Relaxed structures: Ba2CuSe3

Hydrostatic pressure was applied to Ba2CuSe3. The atoms and the lattice relaxed at each pressure.

Ba2CuSe3 (P-6), at 1.5 GPa, relaxed in r2SCAN:
{"group": "P-6", "cell": {"a": 7.438, "c": 4.687}, "sites": [["Ba", "1d", "1/3", "2/3", 0.5], ["Ba", "1e", "2/3", "1/3", 0], ["Cu", "1b", 0, 0, 0.5], ["Se", "3k", 0.3405, 0.2582, 0.5]]}

Ba2CuSe3 (P-6), at 1.5 GPa, relaxed in PBEsol:
{"group": "P-6", "cell": {"a": 7.29, "c": 4.71}, "sites": [["Ba", "1d", "1/3", "2/3", 0.5], ["Ba", "1e", "2/3", "1/3", 0], ["Cu", "1b", 0, 0, 0.5], ["Se", "3k", 0.3469, 0.2567, 0.5]]}

Ba2CuSe3 (P-6), at 3 GPa, relaxed in r2SCAN:
{"group": "P-6", "cell": {"a": 7.389, "c": 4.544}, "sites": [["Ba", "1d", "1/3", "2/3", 0.5], ["Ba", "1e", "2/3", "1/3", 0], ["Cu", "1b", 0, 0, 0.5], ["Se", "3k", 0.3392, 0.2593, 0.5]]}

Ba2CuSe3 (P-6), at 3 GPa, relaxed in PBEsol:
{"group": "P-6", "cell": {"a": 7.245, "c": 4.57}, "sites": [["Ba", "1d", "1/3", "2/3", 0.5], ["Ba", "1e", "2/3", "1/3", 0], ["Cu", "1b", 0, 0, 0.5], ["Se", "3k", 0.3455, 0.2579, 0.5]]}

Ba2CuSe3 (P-6), at 4.5 GPa, relaxed in r2SCAN:
{"group": "P-6", "cell": {"a": 7.357, "c": 4.406}, "sites": [["Ba", "1d", "1/3", "2/3", 0.5], ["Ba", "1e", "2/3", "1/3", 0], ["Cu", "1b", 0, 0, 0.5], ["Se", "3k", 0.3372, 0.2608, 0.5]]}

Ba2CuSe3 (P-6), at 4.5 GPa, relaxed in PBEsol:
{"group": "P-6", "cell": {"a": 7.223, "c": 4.425}, "sites": [["Ba", "1d", "1/3", "2/3", 0.5], ["Ba", "1e", "2/3", "1/3", 0], ["Cu", "1b", 0, 0, 0.5], ["Se", "3k", 0.343, 0.2598, 0.5]]}
